Relaxed crystal structures

Cu2MgSiSe3S (Cm), relaxed in r2SCAN:
{"group": "Cm", "cell": {"a": 7.922, "b": 7.937, "c": 6.629, "beta": 126.18}, "sites": [["Cu", "4b", 0, 0.2359, 0], ["Mg", "2a", 0.4812, 0, 0.4739], ["Si", "2a", 0.9988, 0, 0.4828], ["Se", "2a", 0.6395, 0, 0.2252], ["Se", "4b", 0.1235, 0.2298, 0.7423], ["S", "2a", 0.0955, 0, 0.2384]]}

Ag2MgSiSe4 (I-42m), relaxed in r2SCAN:
{"group": "I-42m", "cell": {"a": 5.768, "c": 12.107}, "sites": [["Ag", "4d", 0, 0.5, 0.25], ["Mg", "2a", 0, 0, 0], ["Si", "2b", 0, 0, 0.5], ["Se", "8i", 0.2263, 0.2263, 0.3879]]}

Ag2MgSiSe4 (Pc), relaxed in r2SCAN:
{"group": "Pn", "cell": {"a": 8.308, "b": 7.082, "c": 6.843, "beta": 90.3}, "sites": [["Ag", "2a", 0.25, 0.3196, 0], ["Ag", "2a", -0.0008, 0.8529, -0.021], ["Mg", "2a", 0.7389, 0.3157, -0.0147], ["Si", "2a", 0.4937, 0.8186, -0.0191], ["Se", "2a", 0.2225, 0.3326, 0.3807], ["Se", "2a", 0.7675, 0.3259, 0.3628], ["Se", "2a", -0.0038, 0.878, 0.3681], ["Se", "2a", 0.4907, 0.808, 0.3143]]}

Ag2MgSiSe4 (I-4), relaxed in r2SCAN:
{"group": "I-4", "cell": {"a": 5.994, "c": 11.191}, "sites": [["Ag", "2a", 0, 0, 0], ["Ag", "2c", 0, 0.5, 0.25], ["Mg", "2d", 0, 0.5, 0.75], ["Si", "2b", 0, 0, 0.5], ["Se", "8g", 0.2837, 0.2735, 0.1167]]}

Cu2MgSiSe2S2 (Pmn21), relaxed in r2SCAN:
{"group": "Pmn2_1", "cell": {"a": 7.726, "b": 6.599, "c": 6.345}, "sites": [["Cu", "4b", 0.2478, 0.1597, 0], ["Mg", "2a", 0, 0.3296, 0.4619], ["Si", "2a", 0, 0.6837, 0.9719], ["Se", "2a", 0, 0.3514, 0.87], ["Se", "2a", 0, 0.6959, 0.332], ["S", "4b", 0.2253, 0.841, 0.8564]]}
